Computed properties of CrHfAs2 (P-3m1)

The starting structure is a guess, made by putting other elements into another crystal's structure, and relaxing or resizing it with learned potentials.

The geometry is from r2SCAN (our DFT code, 500 eV cutoff) under symmetry constraints. Values from the hybrid HSE06 (our DFT code) and PBEsol (our DFT code) follow a separate relaxation.

Computing times, on virtual CPUs of a shared AMD EPYC server
Method | k-points | One run
r2SCAN (our DFT code) | 13×13×3 | 2.9 min on 1 CPU
r2SCAN (VASP) | 13×13×3 | not given
PBEsol (our DFT code) | 13×13×3 | 86 s on 1 CPU
r2SCAN+SOC (VASP) | 13×13×3 | not given
SCAN (VASP) | 13×13×3 | not given
HSE06 (our DFT code) | 11×11×3 | 66 s on 16 CPUs
HSEsol (our DFT code) | 11×11×3 | 2 min on 16 CPUs
PBEsol+DMFT (w2dynamics) | 16×16×8 | not given
One run is the wall time to compute the 8-atom cell from scratch, at fixed geometry with those k-points, plus any analysis of its bands, orbitals and charges, which differs between methods. DMFT's k-points and times are for primitive cells, which can have fewer atoms, and one run covers its bands and all the iterations of its loop.

r2SCAN tends to overstate a metal's moments. HSE06 tends to make a metal's bands too wide and its moments too large, so a GGA is often nearer to measurement. The density of states is a broadened average over interpolated bands, and can be 20% or more from the value at the Fermi level itself. Bulk CrHfAs2 was computed with one antiparallel order, which can lower its symmetry. At its relaxed geometry under PBEsol, the parallel order ends about 25 meV per magnetic atom higher, and no other order was tried. That test may not hold for r2SCAN, which finds much larger moments.

The crystal is trigonal (P-3m1). Its 8-atom cell in JSON:
{"lattice_angstrom": [[-1.854, -3.2113, 0.0], [3.7081, 0.0, 0.0], [0.0, 0.0, 12.4193]], "species": ["Cr", "Cr", "As", "As", "As", "As", "Hf", "Hf"], "fractional": [[0.0, 0.0, 0.25], [0.0, 0.0, 0.75], [0.3333, 0.6667, 0.1354], [0.6667, 0.3333, 0.3646], [0.3333, 0.6667, 0.6354], [0.6667, 0.3333, 0.8646], [0.0, 0.0, 0.0], [0.0, 0.0, 0.5]]}

At 0 K, r2SCAN finds no imaginary vibration at the zone centre.

Property | r2SCAN | HSE06 | PBEsol
Formation energy (eV/atom) | −0.789 | −0.799 | −0.590
Volume per atom (Å³) | 18.49 | 18.61 | 17.55
Bulk modulus (GPa) | n/a | n/a | 123
Density of states within 0.4 eV of E_F (states/eV per atom) | 0.42 | 0.33 | 0.48

It has no band gap in r2SCAN, and the states at the Fermi level are mainly Hf d and Cr d. It has none in HSE06 or HSEsol either. Dynamical mean-field theory (PBEsol+DMFT in w2dynamics; U = 4.5 eV and J = 0.7 eV on Cr d; a static U of 2 eV on As p) describes the paramagnet at 600 K. Such results depend on U and J, and some true Mott insulators stay metals. The paramagnet is a bad metal, in which d electrons of Cr scatter too strongly to form quasiparticles, so it has no mass enhancement. It has unscreened d moments of up to 3.3 μB.